Relaxed surfaces of SiGeN2 (P3m1)

Miller indices refer to the conventional cell with roughly a = 3.0 Å, c = 6.5 Å. A slab's termination, or an adsorbate's site, needn't be the most stable one. Unless it was free, the lattice is the bulk crystal's, which may come from another functional.

A (0001) slab (2 Ge, 4 N and 2 Si atoms), relaxed in r2SCAN+rVV10 with the first 4 atoms held:
8
Lattice="2.9703 0 0 -1.4851 2.5723 0 0 0 24.1041" pbc="T T F"
Ge 0 0 9.863
N 1.485 0.857 10.56
N 0 1.715 13.544
Si 0 0 14.012
N 0 1.715 6.916
Si 0 0 7.419
Ge 0 0 16.457
N 1.485 0.857 17.126

A (11-20) slab (8 Ge, 16 N and 8 Si atoms), relaxed in r2SCAN+rVV10:
32
Lattice="5.1447 0 0 0 6.5941 0 0 0 24.296" pbc="T T F"
Ge 4.858 4.775 6.654
Si 0.424 0.694 7.608
N 2.181 1.06 7.58
N 3.245 4.12 7.653
Si 3.018 2.446 8.307
N 0.783 5.698 8.342
Ge 2.645 5.812 8.287
N 4.707 1.922 8.578
N 2.101 2.498 9.893
Si 0.346 2.698 9.918
Ge 0.014 5.083 9.894
N 3.52 5.974 9.901
N 0.915 5.89 11.334
Si 2.929 2.873 11.389
Ge 2.666 5.273 11.391
N 4.641 2.368 11.453
N 2.069 2.368 12.843
Si 0.357 2.873 12.907
Ge 0.094 5.273 12.905
N 3.488 5.89 12.962
N 4.673 2.498 14.403
Si 2.919 2.698 14.378
Ge 2.586 5.083 14.402
N 0.947 5.974 14.394
N 2.135 1.922 15.718
Si 0.446 2.446 15.989
N 3.355 5.698 15.954
Ge 0.073 5.812 16.009
N 0.673 4.12 16.643
Si 2.996 0.694 16.688
N 4.753 1.06 16.716
Ge 2.286 4.775 17.642

A (10-10) slab (6 Ge, 12 N and 6 Si atoms), relaxed in r2SCAN+rVV10 with the first 8 atoms held:
24
Lattice="2.9703 0 0 0 6.5941 0 0 0 28.4765" pbc="T T F"
N 0 3.697 12.095
Si 1.485 0.555 12.952
Ge 1.485 3 12.952
N 0 0.087 13.81
N 1.485 3.697 14.667
Si 0 0.555 15.524
Ge 0 3 15.524
N 1.485 0.087 16.382
N 0 4.417 5.36
Ge 1.485 4.719 6.237
Si 1.485 5.252 8.589
N 0 6.13 8.995
N 1.485 3.769 9.477
Ge 0 3.039 10.285
Si 0 0.545 10.39
N 1.485 0.18 11.271
N 0 3.608 17.284
Si 1.485 0.489 18.105
Ge 1.485 2.889 18.146
N 0 0.012 18.89
N 1.485 3.685 19.819
Ge 0 4.408 20.599
Si 0 0.333 20.67
N 1.485 0.779 21.189

A (20-21) slab (9 Ge, 18 N and 9 Si atoms), relaxed in r2SCAN+rVV10 with the first 14 atoms held:
36
Lattice="2.9703 0 0 1.4851 13.4367 0 0 0 24.9911" pbc="T T F"
N 2.97 12.373 10.467
N 1.485 9.28 10.737
Si 2.97 6.032 10.977
Ge 2.97 8.431 11.445
N 1.485 5.409 11.729
N 2.97 2.316 12
Si 2.97 12.504 12.24
Ge 1.485 1.467 12.708
N 1.485 11.881 12.992
N 2.97 8.788 13.262
Si 1.485 5.54 13.502
Ge 1.485 7.939 13.97
N 2.97 4.916 14.254
N 1.485 1.823 14.524
N 2.97 4.483 5.505
Ge 1.485 4.53 6.431
Si 2.97 11.481 7.126
N 2.97 9.787 8.049
N 1.485 11.964 8.25
Si 1.485 4.534 8.846
Ge 1.485 9.939 9.028
N 1.485 2.9 9.438
N 2.97 5.338 9.395
Si 1.485 12.921 9.667
Ge 2.97 2.015 10.083
Si 1.485 12.125 14.774
Ge 2.97 1.159 15.381
N 2.97 11.512 15.445
N 1.485 8.415 15.766
Si 2.97 4.278 15.917
N 1.485 4.681 16.645
N 2.97 2.531 16.663
Ge 2.97 9.006 16.665
Si 2.97 11.518 17.247
N 1.485 11.871 17.829
Ge 1.485 3.025 17.911
